Relaxed structures: Pnma SrZnO2(001) on P63/mmc MoSe2(0001)

1 cell of SrZnO2(001) on 2 of MoSe2(0001), with [010] along [11-20]; the film is strained by −0.7% and −1.0% in the plane and +0.4% along its normal. The learned potential PET-MAD placed the film on the substrate, for up to three pairs of terminations. DFT then relaxed up to 6 Å on each side of the interface, with the rest of the substrate held and the rest of the film rigid, and the same atoms of each slab alone.

The strained slab of Pnma SrZnO2(001) alone (16 O, 8 Sr and 8 Zn atoms), relaxed in r2SCAN+rVV10:
32
Lattice="3.31 0 0 0 5.733 0 0 0 34.56" pbc="T T F"
O 3.293 0.037 6.582
Zn 1.638 0.514 7.305
Sr 3.292 3.528 7.55
O 1.637 2.001 8.617
O 1.637 4.786 8.928
Sr 3.292 0.554 10.072
Zn 1.637 3.338 10.189
O 3.293 2.931 11.165
O 1.638 0.149 12.044
Sr 1.638 2.643 13.088
Zn 3.293 5.566 13.068
O 3.293 4.123 14.365
O 3.292 1.257 14.51
Zn 3.293 2.699 15.807
Sr 1.638 5.508 15.785
O 1.638 3.02 16.83
O 3.293 0.096 17.727
Zn 1.638 0.413 18.752
Sr 3.294 3.338 18.773
O 1.639 1.858 20.044
O 1.639 4.725 20.2
Sr 3.293 0.473 21.47
Zn 1.639 3.28 21.49
O 3.293 2.959 22.514
O 1.639 0.171 23.39
Zn 3.293 5.515 24.376
Sr 1.637 2.563 24.495
O 3.292 4.063 25.634
O 3.289 1.119 25.936
Sr 1.637 5.32 27.01
Zn 3.294 2.599 27.25
O 1.639 3.059 27.976
